Relaxed structures: I4/mmm Ca4P2O(101) on I4/m Ba2CaWO6(110)

3 cells of Ca4P2O(101) on 3 of Ba2CaWO6(110), with [1-1-1] along [1-10]; the film is strained by +3.2% and −3.1% in the plane and +0.1% along its normal. The learned potential PET-MAD placed the film on the substrate, for up to three pairs of terminations. DFT then relaxed up to 6 Å on each side of the interface, with the rest of the substrate held and the rest of the film rigid, and the same atoms of each slab alone.

The interface (30 Ba, 75 Ca, 105 O, 30 P and 15 W atoms), relaxed in r2SCAN+rVV10:
255
Lattice="5.9237 5.9258 0 -11.8537 5.9258 0 0 0 56" pbc="T T F"
O -6.246 5.603 7.418
O -0.32 5.603 7.418
O -6.248 11.529 7.418
Ba -5.958 3.129 7.752
O -2.87 3.053 7.773
Ba -0.032 3.129 7.752
Ba -8.728 5.892 7.757
Ba -2.803 5.892 7.757
Ba 3.123 5.892 7.757
O -8.798 8.978 7.773
O -2.872 8.978 7.773
Ba -5.96 9.055 7.752
Ca 0.018 0.018 9.644
O 1.601 1.62 9.581
Ca -5.91 5.943 9.644
Ca 0.016 5.943 9.644
O -4.327 7.546 9.581
O 1.599 7.546 9.581
O -1.613 1.592 9.701
W -2.967 2.96 9.684
W 2.959 2.96 9.684
O -4.312 4.333 9.698
O 1.614 4.333 9.698
O -7.541 7.518 9.701
O -1.615 7.518 9.701
W -2.969 8.886 9.684
O -4.314 10.259 9.698
O -7.522 4.308 9.84
O -1.597 4.308 9.84
O -7.525 10.233 9.84
O -3.05 2.877 11.614
O 2.876 2.876 11.614
O -3.052 8.802 11.614
Ba -5.923 2.966 11.816
Ba 0.003 2.966 11.816
Ba -8.887 5.931 11.816
Ba -2.961 5.931 11.816
Ba 2.965 5.931 11.816
Ba -5.925 8.892 11.816
O 0.048 0.047 11.968
O -5.88 5.973 11.968
O 0.046 5.973 11.968
O -7.286 4.568 13.829
O -1.36 4.568 13.829
O 4.566 4.568 13.829
W 0 0 13.883
O -1.359 1.358 13.883
O 1.358 1.358 13.937
Ca -2.964 2.963 13.883
Ca 2.962 2.963 13.883
O -4.569 4.567 13.883
O 1.357 4.567 13.883
W -5.928 5.926 13.883
W -0.002 5.926 13.883
O -7.287 7.284 13.883
O -4.57 7.284 13.937
O -1.361 7.284 13.883
O 1.356 7.284 13.937
Ca -2.966 8.889 13.883
O -4.571 10.493 13.883
O -5.966 5.888 15.804
O -0.04 5.888 15.804
O 5.886 5.888 15.804
Ba -5.927 2.963 15.978
Ba -0.001 2.963 15.978
Ba -8.891 5.926 15.978
Ba -2.965 5.926 15.978
Ba 2.961 5.926 15.978
Ba -5.929 8.889 15.978
O -2.926 3.001 16.152
O 3 3.001 16.152
O -2.928 8.927 16.152
O 1.604 1.605 18.019
O -4.324 7.53 18.019
O 1.602 7.53 18.019
Ca 0 0 18.073
O -1.605 1.605 18.073
W -2.964 2.963 18.073
W 2.962 2.963 18.073
O -7.532 4.321 18.127
O -4.323 4.321 18.073
O -1.606 4.321 18.127
O 1.603 4.321 18.073
O 4.32 4.321 18.127
Ca -5.928 5.926 18.073
Ca -0.002 5.926 18.073
O -7.533 7.53 18.073
O -1.607 7.53 18.073
W -2.966 8.889 18.073
O -4.325 10.247 18.073
O -3.002 2.925 19.993
O 2.924 2.925 19.993
O -3.004 8.851 19.993
Ba -5.927 2.963 20.167
Ba -0.001 2.963 20.167
Ba -8.891 5.926 20.167
Ba -2.965 5.926 20.167
Ba 2.961 5.926 20.167
Ba -5.929 8.889 20.167
O 0.038 0.038 20.342
O -5.89 5.964 20.342
O 0.036 5.964 20.342
O -1.408 4.581 22.131
Ca 2.962 2.968 22.235
O 4.544 4.605 22.202
O -7.249 7.333 22.23
O -4.514 7.269 22.204
Ca -2.937 8.887 22.237
O -4.582 10.473 22.244
W 0.001 0.024 22.253
O -1.339 1.4 22.29
Ca -2.99 2.981 22.294
O -4.634 4.534 22.271
O 1.317 4.518 22.291
O -7.321 4.648 22.273
W -0.029 5.891 22.284
W -5.905 5.963 22.262
O -10.464 7.267 22.27
O -1.309 7.314 22.255
O 1.386 7.217 22.358
O -0.151 5.78 24.211
Ba -8.888 5.887 24.217
O -5.858 6.082 24.203
O -5.909 11.811 24.158
Ba 2.919 5.959 24.267
Ba 0.001 8.848 24.26
Ba -5.784 8.93 24.262
Ba -0.19 3.004 24.437
Ba -2.985 5.986 24.412
O -8.681 8.738 24.519
O -3.02 8.737 24.467
O -2.894 3.228 24.609
O -7.441 4.351 25.85
O 1.474 7.574 25.914
O -1.826 1.303 26.307
O 1.499 1.763 26.323
W -8.925 8.832 26.326
O -4.234 10.282 26.311
O 1.843 4.454 26.38
Ca -11.764 5.956 26.413
O -1.814 7.381 26.42
W -2.825 9.061 26.393
O -7.375 10.041 26.437
W -3.056 2.817 26.548
Ca -5.968 5.956 26.503
Ca 0.007 6.003 26.716
O -4.414 7.735 26.653
O -1.47 3.843 26.84
O -4.178 4.407 26.845
O -7.732 7.46 26.911
Ca 3.327 5.547 27.852
Ca -5.971 8.968 27.943
Ca -3.082 6.72 28.316
P -3.58 1.904 28.838
P -2.127 9.446 28.778
Ca -0.612 2.817 28.919
Ca -8.809 6.445 28.874
Ca -4.988 4.192 29.049
P -5.847 11.584 29.148
P 2.483 3.295 29.552
P -5.59 6.962 29.889
P -1.635 5.274 30.125
Ca -0.205 7.546 30.852
Ca -4.295 9.699 30.866
Ca 3.782 5.615 30.984
Ca 1.035 1.19 31.328
O -5.111 3.722 31.272
Ca -7.006 4.885 31.34
O -8.915 5.972 31.299
O -0.929 2.164 31.405
Ca -2.945 3.059 31.357
Ca -7.602 8.043 31.985
Ca -3.685 6.203 32.127
Ca 0.117 4.202 32.215
P 1.713 6.583 32.982
P -2.301 8.588 32.994
P -6.235 10.516 33.023
Ca -1.316 1.466 33.525
Ca -5.267 3.442 33.525
Ca -9.218 5.417 33.525
P 1.59 2.24 34.121
P -2.362 4.216 34.121
P -6.313 6.191 34.121
Ca 3.024 4.626 34.928
Ca -0.927 6.601 34.928
Ca -4.878 8.576 34.928
O -1.64 0.9 35.675
Ca -3.615 1.891 35.674
O -5.592 2.876 35.675
Ca -7.566 3.866 35.674
O -9.543 4.851 35.675
Ca -11.518 5.841 35.674
Ca -0.386 3.103 36.425
Ca -4.337 5.079 36.425
Ca -8.288 7.054 36.425
P 1.055 5.486 37.229
P -2.897 7.461 37.229
P -6.848 9.436 37.229
Ca 3.961 6.26 37.823
Ca 0.01 8.235 37.823
Ca -3.941 10.21 37.823
P 0.943 1.108 38.42
P -3.008 3.083 38.42
P -6.96 5.058 38.42
Ca 2.377 3.493 39.226
Ca -1.574 5.469 39.226
Ca -5.525 7.444 39.226
O 3.636 5.694 39.973
Ca 1.662 6.684 39.972
O -0.315 7.669 39.973
Ca -2.289 8.659 39.972
O -4.266 9.644 39.973
Ca -6.241 10.634 39.972
Ca -1.032 1.971 40.724
Ca -4.984 3.946 40.724
Ca -8.935 5.921 40.724
P 0.408 4.353 41.528
P -3.544 6.328 41.528
P -7.495 8.304 41.528
Ca 3.314 5.127 42.122
Ca -0.637 7.102 42.122
Ca -4.588 9.078 42.122
P -3.655 1.95 42.718
P -7.607 3.926 42.718
P -11.558 5.901 42.718
Ca 1.731 2.361 43.525
Ca -2.221 4.336 43.525
Ca -6.172 6.311 43.525
O 2.947 4.501 44.25
Ca 0.99 5.523 44.256
O -1.005 6.477 44.25
Ca -2.961 7.498 44.256
O -4.956 8.452 44.25
Ca -6.912 9.473 44.256
Ca 4.215 6.734 44.948
Ca 0.264 8.709 44.948
Ca -3.687 10.684 44.948
P -0.281 3.239 45.79
P -4.233 5.214 45.79
P -8.184 7.189 45.79
Ca 2.739 4.149 46.494
Ca -1.213 6.124 46.494
Ca -5.164 8.1 46.494
P 1.604 6.778 46.873
P -2.347 8.753 46.873
P -6.299 10.728 46.873
Ca 1.202 1.304 47.368
Ca -2.749 3.28 47.368
Ca -6.701 5.255 47.368
O 2.133 3.049 48.469
O -1.818 5.025 48.469
O -5.769 7 48.469
Ca 0.445 4.582 48.587
Ca -3.506 6.557 48.587
Ca -7.457 8.533 48.587

The strained slab of I4/mmm Ca4P2O(101) alone (60 Ca, 15 O and 30 P atoms), relaxed in r2SCAN+rVV10:
105
Lattice="5.9237 5.9258 0 -11.8537 5.9258 0 0 0 33.6" pbc="T T F"
Ca 0.93 5.359 6.739
Ca -3.021 7.333 6.739
Ca -6.972 9.309 6.738
Ca -0.921 2.314 7.306
Ca -4.873 4.288 7.305
Ca -8.824 6.265 7.305
P 2.222 7.616 7.268
P -1.73 9.591 7.268
P -5.681 11.566 7.269
P 2.317 3.265 8.037
P -1.633 5.24 8.038
P -5.585 7.215 8.037
Ca 3.675 5.729 9.102
Ca -0.276 7.704 9.102
Ca -4.229 9.678 9.102
Ca 0.964 1.067 9.642
O -0.984 2.098 9.628
Ca -2.987 3.043 9.641
O -4.936 4.072 9.628
Ca -6.938 5.019 9.641
O -8.886 6.05 9.629
Ca 0.177 4.181 10.401
Ca -3.774 6.156 10.401
Ca -7.727 8.131 10.401
P 1.657 6.61 11.274
P -2.295 8.586 11.274
P -6.246 10.561 11.274
Ca -1.322 1.487 11.803
Ca -5.274 3.462 11.803
Ca -9.225 5.438 11.803
P 1.583 2.261 12.4
P -2.368 4.236 12.4
P -6.319 6.212 12.4
Ca 3.018 4.646 13.206
Ca -0.933 6.622 13.206
Ca -4.885 8.597 13.206
O -1.647 0.921 13.953
Ca -3.622 1.911 13.952
O -5.598 2.896 13.953
Ca -7.573 3.886 13.952
O -9.549 4.872 13.953
Ca -11.524 5.862 13.952
Ca -0.392 3.124 14.704
Ca -4.343 5.099 14.704
Ca -8.295 7.074 14.704
P 1.048 5.506 15.507
P -2.903 7.482 15.507
P -6.854 9.457 15.507
Ca 3.955 6.28 16.102
Ca 0.003 8.256 16.102
Ca -3.948 10.231 16.102
P 0.936 1.128 16.698
P -3.015 3.104 16.698
P -6.966 5.079 16.698
Ca 2.371 3.514 17.505
Ca -1.58 5.489 17.505
Ca -5.532 7.465 17.505
O 3.63 5.714 18.251
Ca 1.655 6.704 18.251
O -0.321 7.689 18.251
Ca -2.296 8.68 18.251
O -4.273 9.665 18.251
Ca -6.247 10.655 18.251
Ca -1.039 1.991 19.002
Ca -4.99 3.967 19.002
Ca -8.941 5.942 19.002
P 0.401 4.374 19.806
P -3.55 6.349 19.806
P -7.501 8.324 19.806
Ca 3.308 5.148 20.4
Ca -0.644 7.123 20.4
Ca -4.595 9.098 20.4
P -3.662 1.971 20.996
P -7.613 3.946 20.996
P -11.564 5.921 20.996
Ca 1.724 2.381 21.803
Ca -2.227 4.357 21.803
Ca -6.178 6.332 21.803
O 2.94 4.522 22.529
Ca 0.984 5.544 22.534
O -1.011 6.497 22.529
Ca -2.967 7.519 22.534
O -4.962 8.473 22.529
Ca -6.919 9.494 22.534
Ca 4.209 6.755 23.227
Ca 0.257 8.73 23.227
Ca -3.694 10.705 23.227
P -0.288 3.259 24.068
P -4.239 5.235 24.068
P -8.19 7.21 24.068
Ca 2.732 4.17 24.772
Ca -1.219 6.145 24.772
Ca -5.171 8.12 24.772
P 1.597 6.798 25.151
P -2.354 8.774 25.151
P -6.305 10.749 25.151
Ca 1.195 1.325 25.646
Ca -2.756 3.3 25.646
Ca -6.707 5.276 25.646
O 2.127 3.07 26.747
O -1.825 5.045 26.747
O -5.776 7.021 26.747
Ca 0.439 4.603 26.865
Ca -3.513 6.578 26.865
Ca -7.464 8.553 26.865

The interface (30 Ba, 75 Ca, 105 O, 30 P and 15 W atoms), relaxed in r2SCAN+rVV10:
255
Lattice="5.9237 5.9258 0 -11.8537 5.9258 0 0 0 56" pbc="T T F"
O -6.246 5.603 7.504
O -0.32 5.603 7.504
O -6.248 11.529 7.504
Ba -5.958 3.129 7.838
Ba -0.032 3.129 7.838
Ba -8.728 5.892 7.843
Ba -2.803 5.892 7.843
Ba 3.123 5.892 7.843
Ba -5.96 9.055 7.838
O -2.87 3.053 7.859
O -8.798 8.978 7.859
O -2.872 8.978 7.859
Ca 0.018 0.018 9.729
O 1.601 1.62 9.667
Ca -5.91 5.943 9.729
Ca 0.016 5.943 9.729
O -4.327 7.546 9.667
O 1.599 7.546 9.667
O -1.613 1.592 9.786
W -2.967 2.96 9.77
W 2.959 2.96 9.77
O -4.312 4.333 9.784
O 1.614 4.333 9.784
O -7.541 7.518 9.786
O -1.615 7.518 9.786
W -2.969 8.886 9.77
O -4.314 10.259 9.784
O -7.522 4.308 9.925
O -1.597 4.308 9.925
O -7.525 10.233 9.925
O -3.05 2.877 11.699
O 2.876 2.876 11.699
O -3.052 8.802 11.699
Ba -5.923 2.966 11.901
Ba 0.003 2.966 11.901
Ba -8.887 5.931 11.901
Ba -2.961 5.931 11.901
Ba 2.965 5.931 11.901
Ba -5.925 8.892 11.901
O 0.048 0.047 12.054
O -5.88 5.973 12.054
O 0.046 5.973 12.054
O -7.286 4.568 13.915
O -1.36 4.568 13.915
O 4.566 4.568 13.915
W 0 0 13.969
O -1.359 1.358 13.969
O 1.358 1.358 14.023
Ca -2.964 2.963 13.969
Ca 2.962 2.963 13.969
O -4.569 4.567 13.969
O 1.357 4.567 13.969
W -5.928 5.926 13.969
W -0.002 5.926 13.969
O -7.287 7.284 13.969
O -4.57 7.284 14.023
O -1.361 7.284 13.969
O 1.356 7.284 14.023
Ca -2.966 8.889 13.969
O -4.571 10.493 13.969
O -5.966 5.888 15.889
O -0.04 5.888 15.889
O 5.886 5.888 15.889
Ba -5.927 2.963 16.063
Ba -0.001 2.963 16.063
Ba -8.891 5.926 16.063
Ba -2.965 5.926 16.063
Ba 2.961 5.926 16.063
Ba -5.929 8.889 16.063
O -2.926 3.001 16.238
O 3 3.001 16.238
O -2.928 8.927 16.238
O 1.604 1.605 18.104
O -4.324 7.53 18.104
O 1.602 7.53 18.104
Ca 0 0 18.158
O -1.605 1.605 18.158
W -2.964 2.963 18.158
W 2.962 2.963 18.158
O -7.532 4.321 18.212
O -4.323 4.321 18.158
O -1.606 4.321 18.212
O 1.603 4.321 18.158
O 4.32 4.321 18.212
Ca -5.928 5.926 18.158
Ca -0.002 5.926 18.158
O -7.533 7.53 18.158
O -1.607 7.53 18.158
W -2.966 8.889 18.158
O -4.325 10.247 18.158
O -3.002 2.925 20.079
O 2.924 2.925 20.079
O -3.004 8.851 20.079
Ba -5.927 2.963 20.253
Ba -0.001 2.963 20.253
Ba -8.891 5.926 20.253
Ba -2.965 5.926 20.253
Ba 2.961 5.926 20.253
Ba -5.929 8.889 20.253
O 0.038 0.038 20.427
O -5.89 5.964 20.427
O 0.036 5.964 20.427
O -7.272 10.405 22.197
Ca -2.913 2.973 22.323
O -4.529 4.597 22.313
O 1.375 4.603 22.327
W -5.904 5.957 22.34
W 0.058 5.973 22.349
O -4.594 7.349 22.276
O 1.381 7.346 22.262
Ca -2.953 8.887 22.33
O -1.386 1.296 22.367
Ca 2.915 2.963 22.351
O -7.241 4.562 22.392
O -1.319 4.612 22.372
O -7.318 7.269 22.379
O -1.345 7.301 22.355
O -4.552 10.483 22.351
W -5.96 11.802 22.367
O 1.318 1.323 22.463
O -5.772 6.011 24.24
Ba -2.865 5.829 24.34
O 0.157 6.099 24.281
O -6.101 11.603 24.28
Ba -0.014 2.937 24.42
Ba -5.738 3.038 24.354
Ba -8.99 5.936 24.411
Ba -6.102 8.884 24.358
Ba 3 6.033 24.546
O -2.971 2.924 24.55
O 2.915 3.143 24.638
O -3.13 8.643 24.652
O -1.499 4.464 26.044
O 1.398 1.475 26.161
O -7.69 7.377 26.291
O -1.506 1.708 26.429
O -7.466 4.326 26.412
O -4.251 4.391 26.393
W -2.954 8.911 26.434
W 2.791 2.797 26.528
W -2.805 3.116 26.52
Ca -5.707 6.123 26.49
Ca 0.122 6.022 26.564
O -4.097 10.393 26.552
O 1.381 4.116 26.729
O 1.679 7.763 26.676
O -1.508 7.722 26.766
Ca -6.087 11.612 26.896
O -7.766 10.009 26.968
O -4.224 7.766 27.124
Ca -5.834 3.304 27.847
Ca -8.368 5.897 28.02
Ca -0.01 2.691 28.104
O -2.274 3.542 28.291
O -9.384 8.102 28.36
O -6.144 5.667 28.547
Ca -4.901 7.518 29.431
Ca 3.351 3.959 29.475
Ca -1.312 5.578 29.739
P 4.927 6.255 29.788
P -3.339 10.001 30.072
Ca -2.837 2.591 30.248
P 0.307 7.862 30.268
Ca -10.164 7.022 30.462
Ca -6.433 4.905 30.565
P 0.524 3.774 30.989
P -3.532 5.67 31.332
P -7.345 7.767 31.262
Ca -5.8 10.128 31.941
Ca -2.088 8.127 32.063
Ca 1.762 6.105 32.188
Ca -0.765 1.474 32.522
O -2.826 2.286 32.58
Ca -4.746 3.397 32.712
Ca -8.653 5.427 32.71
O -10.599 6.461 32.659
O -6.679 4.464 32.757
Ca 2.485 2.634 33.466
Ca -1.595 4.623 33.454
Ca -5.501 6.602 33.476
P 3.887 5.053 34.248
P -0.064 7.028 34.248
P -4.016 9.003 34.248
Ca -3.081 1.876 34.843
Ca -7.033 3.851 34.843
Ca -10.984 5.826 34.843
P -0.176 2.65 35.439
P -4.127 4.625 35.439
P -8.079 6.6 35.439
Ca 1.259 5.035 36.245
Ca -2.693 7.011 36.245
Ca -6.644 8.986 36.245
Ca 4.494 6.251 36.992
O 2.518 7.236 36.992
Ca 0.543 8.226 36.992
O -1.434 9.211 36.992
Ca -3.408 10.201 36.992
O -5.385 11.186 36.992
Ca -2.151 3.513 37.743
Ca -6.102 5.488 37.743
Ca -10.054 7.463 37.743
P 3.24 3.92 38.547
P -0.711 5.895 38.547
P -4.662 7.87 38.547
Ca 2.196 6.669 39.141
Ca -1.756 8.644 39.141
Ca -5.707 10.62 39.141
P -0.823 1.517 39.737
P -4.774 3.492 39.737
P -8.725 5.468 39.737
Ca 0.612 3.903 40.544
Ca -3.339 5.878 40.544
Ca -7.291 7.853 40.544
Ca 3.847 5.118 41.29
O 1.871 6.103 41.29
Ca -0.104 7.093 41.29
O -2.08 8.078 41.29
Ca -4.055 9.069 41.29
O -6.032 10.054 41.29
Ca -2.798 2.38 42.041
Ca -6.749 4.355 42.041
Ca -10.7 6.331 42.041
P 2.593 2.787 42.845
P -1.358 4.763 42.845
P -5.309 6.738 42.845
Ca 1.549 5.537 43.439
Ca -2.403 7.512 43.439
Ca -6.354 9.487 43.439
P 4.5 6.356 43.963
P 0.549 8.331 43.963
P -3.402 10.306 43.963
Ca 0.049 2.859 44.859
Ca -3.902 4.834 44.859
Ca -7.854 6.809 44.859
Ca 3.22 3.998 45.592
O 1.208 4.923 45.606
Ca -0.731 5.973 45.592
O -2.744 6.898 45.606
Ca -4.683 7.949 45.592
O -6.695 8.873 45.606
Ca 2.489 7.239 46.131
Ca -1.463 9.214 46.131
Ca -5.414 11.189 46.131
P -2.077 3.762 47.2
P -6.028 5.737 47.2
P -9.98 7.713 47.2
Ca 1.142 4.725 47.945
Ca -2.809 6.7 47.945
Ca -6.761 8.675 47.945
P 3.92 5.348 47.977
P -0.032 7.324 47.977
P -3.983 9.299 47.977
Ca -0.696 1.67 48.512
Ca -4.647 3.646 48.512
Ca -8.598 5.621 48.512

The strained slab of I4/mmm Ca4P2O(101) alone (60 Ca, 15 O and 30 P atoms), relaxed in r2SCAN+rVV10:
105
Lattice="5.9237 5.9258 0 -11.8537 5.9258 0 0 0 33.6" pbc="T T F"
Ca -0.22 2.45 6.746
Ca -4.171 4.425 6.745
Ca -8.122 6.401 6.746
O -1.919 3.958 6.835
O -5.87 5.933 6.835
O -9.822 7.908 6.836
Ca 2.964 3.717 7.971
Ca -0.987 5.692 7.971
Ca -4.938 7.667 7.971
P 4.517 6.139 8.44
P 0.565 8.114 8.44
P -3.386 10.089 8.44
Ca -2.543 2.836 8.8
Ca -6.494 4.81 8.8
Ca -10.446 6.786 8.8
P 0.486 3.748 9.52
P -3.465 5.723 9.52
P -7.417 7.698 9.519
Ca 1.91 6.175 10.382
Ca -2.042 8.149 10.383
Ca -5.993 10.124 10.383
Ca -0.787 1.464 11.038
Ca -4.738 3.44 11.038
Ca -8.689 5.416 11.038
O -2.736 2.5 11.055
O -6.686 4.477 11.056
O -10.637 6.452 11.056
Ca 2.388 2.637 11.803
Ca -1.562 4.612 11.803
Ca -5.514 6.587 11.803
P 3.88 5.059 12.6
P -0.071 7.035 12.6
P -4.022 9.01 12.6
Ca -3.088 1.883 13.194
Ca -7.04 3.858 13.194
Ca -10.991 5.833 13.194
P -0.183 2.657 13.79
P -4.134 4.632 13.79
P -8.085 6.607 13.79
Ca 1.252 5.042 14.597
Ca -2.699 7.017 14.597
Ca -6.651 8.993 14.597
Ca 4.487 6.257 15.343
O 2.511 7.242 15.344
Ca 0.536 8.233 15.343
O -1.44 9.218 15.344
Ca -3.415 10.208 15.343
O -5.392 11.193 15.344
Ca -2.158 3.52 16.095
Ca -6.109 5.495 16.095
Ca -10.061 7.47 16.095
P 3.233 3.927 16.898
P -0.718 5.902 16.898
P -4.669 7.877 16.898
Ca 2.189 6.676 17.493
Ca -1.763 8.651 17.493
Ca -5.714 10.627 17.493
P -0.83 1.524 18.089
P -4.781 3.499 18.089
P -8.732 5.474 18.089
Ca 0.605 3.91 18.895
Ca -3.346 5.885 18.895
Ca -7.298 7.86 18.895
Ca 3.841 5.125 19.642
O 1.864 6.11 19.642
Ca -0.111 7.1 19.642
O -2.087 8.085 19.642
Ca -4.062 9.075 19.642
O -6.039 10.06 19.642
Ca -2.805 2.387 20.393
Ca -6.756 4.362 20.393
Ca -10.707 6.338 20.393
P 2.587 2.794 21.197
P -1.365 4.769 21.197
P -5.316 6.745 21.197
Ca 1.542 5.543 21.791
Ca -2.409 7.519 21.791
Ca -6.361 9.494 21.791
P 4.493 6.362 22.315
P 0.542 8.338 22.315
P -3.409 10.313 22.315
Ca 0.042 2.866 23.21
Ca -3.909 4.841 23.21
Ca -7.86 6.816 23.21
Ca 3.213 4.005 23.944
Ca -0.738 5.98 23.944
Ca -4.69 7.955 23.944
O 1.201 4.93 23.958
O -2.751 6.905 23.958
O -6.702 8.88 23.958
Ca 2.482 7.245 24.483
Ca -1.47 9.221 24.483
Ca -5.421 11.196 24.483
P -2.084 3.769 25.552
P -6.035 5.744 25.552
P -9.987 7.72 25.552
Ca 1.135 4.732 26.297
P 3.913 5.355 26.328
Ca -2.816 6.707 26.297
P -0.039 7.33 26.328
Ca -6.768 8.682 26.297
P -3.99 9.306 26.328
Ca -0.703 1.677 26.863
Ca -4.654 3.652 26.863
Ca -8.605 5.628 26.863
